Relaxed structures: Pm-3m TbHg(110) on P63mc ZnO(11-20)

3 cells of TbHg(110) on 2 of ZnO(11-20), with [1-10] along [0001]; the film is strained by +1.0% and −0.4% in the plane and −0.2% along its normal. The learned potential PET-MAD placed the film on the substrate, for up to three pairs of terminations. DFT then relaxed up to 6 Å on each side of the interface, with the rest of the substrate held and the rest of the film rigid, and the same atoms of each slab alone.

The interface (15 Hg, 56 O, 15 Tb and 56 Zn atoms), relaxed in r2SCAN+rVV10:
142
Lattice="5.2019 0 0 0 11.1961 0 0 0 48" pbc="T T F"
O 3.242 0.98 7.154
O 0.642 4.628 7.156
O 3.242 6.578 7.154
O 0.642 10.227 7.156
Zn 5.065 0.711 7.399
Zn 2.465 4.895 7.402
Zn 5.065 6.309 7.399
Zn 2.465 10.493 7.402
Zn 2.601 1.911 8.725
Zn 0 3.692 8.723
Zn 2.601 7.509 8.725
Zn 0 9.29 8.723
O 0.631 1.843 8.775
O 3.232 3.761 8.774
O 0.631 7.442 8.775
O 3.232 9.359 8.774
O 3.218 0.95 10.372
Zn 5.193 0.916 10.406
O 0.618 4.651 10.373
Zn 2.592 4.683 10.407
O 3.218 6.548 10.372
Zn 5.193 6.514 10.406
O 0.618 10.249 10.373
Zn 2.592 10.281 10.407
O 0.627 1.866 11.995
Zn 2.603 1.866 11.995
Zn 0.002 3.732 11.995
O 3.228 3.732 11.995
O 0.627 7.464 11.995
Zn 2.603 7.464 11.995
Zn 0.002 9.33 11.995
O 3.228 9.33 11.995
Zn 0.002 0.933 13.611
O 3.228 0.933 13.611
O 0.627 4.665 13.611
Zn 2.603 4.665 13.611
Zn 0.002 6.531 13.611
O 3.228 6.531 13.611
O 0.627 10.263 13.611
Zn 2.603 10.263 13.611
O 0.627 1.866 15.227
Zn 2.603 1.866 15.227
Zn 0.002 3.732 15.227
O 3.228 3.732 15.227
O 0.627 7.464 15.227
Zn 2.603 7.464 15.227
Zn 0.002 9.33 15.227
O 3.228 9.33 15.227
Zn 0.002 0.933 16.843
O 3.228 0.933 16.843
O 0.627 4.665 16.843
Zn 2.603 4.665 16.843
Zn 0.002 6.531 16.843
O 3.228 6.531 16.843
O 0.627 10.263 16.843
Zn 2.603 10.263 16.843
O 0.627 1.866 18.459
Zn 2.603 1.866 18.459
Zn 0.002 3.732 18.459
O 3.228 3.732 18.459
O 0.627 7.464 18.459
Zn 2.603 7.464 18.459
Zn 0.002 9.33 18.459
O 3.228 9.33 18.459
Zn 0.002 0.933 20.075
O 3.228 0.933 20.075
O 0.627 4.665 20.075
Zn 2.603 4.665 20.075
Zn 0.002 6.531 20.075
O 3.228 6.531 20.075
O 0.627 10.263 20.075
Zn 2.603 10.263 20.075
O 0.627 1.866 21.691
Zn 2.603 1.866 21.691
Zn 0.002 3.732 21.691
O 3.228 3.732 21.691
O 0.627 7.464 21.691
Zn 2.603 7.464 21.691
Zn 0.002 9.33 21.691
O 3.228 9.33 21.691
O 3.199 0.905 23.287
Zn 5.168 0.894 23.265
O 0.635 4.69 23.307
Zn 2.606 4.699 23.259
O 3.257 6.548 23.302
Zn 0.031 6.566 23.349
Zn 2.549 10.249 23.273
O 0.574 10.222 23.361
O 3.241 3.687 24.82
O 0.588 1.852 24.868
Zn 2.557 1.854 24.878
Zn 0.008 3.732 24.898
Zn 2.661 7.464 24.932
O 3.142 9.349 24.904
O 0.683 7.466 25.008
Zn 5.107 9.303 24.998
Zn 5.112 0.959 26.448
Zn 2.63 4.639 26.371
O 3.486 6.434 26.405
Zn 2.289 10.291 26.398
O 3.123 0.898 26.5
O 0.649 4.559 26.572
Zn 0.298 6.486 26.663
O 0.328 10.245 26.675
O 2.784 9.238 27.944
O 0.615 1.864 28.04
O 3.063 3.697 28.027
Zn 3.429 7.38 28.082
Zn 2.681 1.714 28.233
Zn 5.042 3.732 28.208
O 1.357 6.807 28.383
Zn 4.362 10.294 28.456
Tb 2.133 5.057 29.465
Tb 1.375 8.696 29.528
Tb 0.476 1.403 30.12
Hg 3.104 0.122 30.585
Hg 3.981 7.268 30.66
Hg 4.701 4.18 30.837
Hg 1.068 7.47 32.616
Tb 3.626 9.392 32.901
Tb 3.595 1.997 33.002
Hg 0.98 0.03 33.07
Hg 1.065 3.719 33.188
Tb 3.589 5.722 33.162
Tb 1.049 1.863 35.631
Hg 3.65 3.729 35.631
Tb 1.049 5.595 35.631
Hg 3.65 7.461 35.631
Tb 1.049 9.327 35.631
Hg 3.65 11.193 35.631
Tb 3.647 1.864 38.226
Tb 3.647 5.596 38.226
Tb 3.647 9.328 38.226
Hg 1.053 0.003 38.263
Hg 1.053 3.735 38.263
Hg 1.053 7.467 38.263
Hg 3.641 0.004 40.841
Tb 1.046 1.866 40.829
Hg 3.641 3.737 40.841
Tb 1.046 5.598 40.829
Hg 3.641 7.469 40.841
Tb 1.046 9.33 40.829

The strained slab of Pm-3m TbHg(110) alone (15 Hg and 15 Tb atoms), relaxed in r2SCAN+rVV10:
30
Lattice="5.2019 0 0 0 11.1961 0 0 0 24" pbc="T T F"
Tb 0.997 1.837 6.861
Hg 3.598 3.704 6.922
Tb 0.997 5.569 6.861
Hg 3.598 7.436 6.922
Tb 0.997 9.301 6.861
Hg 3.598 11.168 6.922
Hg 0.999 3.703 9.371
Hg 0.999 7.435 9.371
Hg 0.999 11.167 9.371
Tb 3.599 1.837 9.457
Tb 3.599 5.569 9.457
Tb 3.599 9.301 9.457
Tb 0.998 1.836 11.999
Hg 3.599 3.702 11.999
Tb 0.998 5.568 11.999
Hg 3.599 7.434 11.999
Tb 0.998 9.3 11.999
Hg 3.599 11.166 11.999
Tb 3.595 1.837 14.594
Hg 1.002 3.708 14.632
Tb 3.595 5.569 14.594
Hg 1.002 7.441 14.632
Tb 3.595 9.301 14.594
Hg 1.002 11.173 14.632
Tb 0.994 1.839 17.198
Hg 3.589 3.71 17.209
Tb 0.994 5.571 17.198
Hg 3.589 7.442 17.209
Tb 0.994 9.303 17.198
Hg 3.589 11.174 17.209
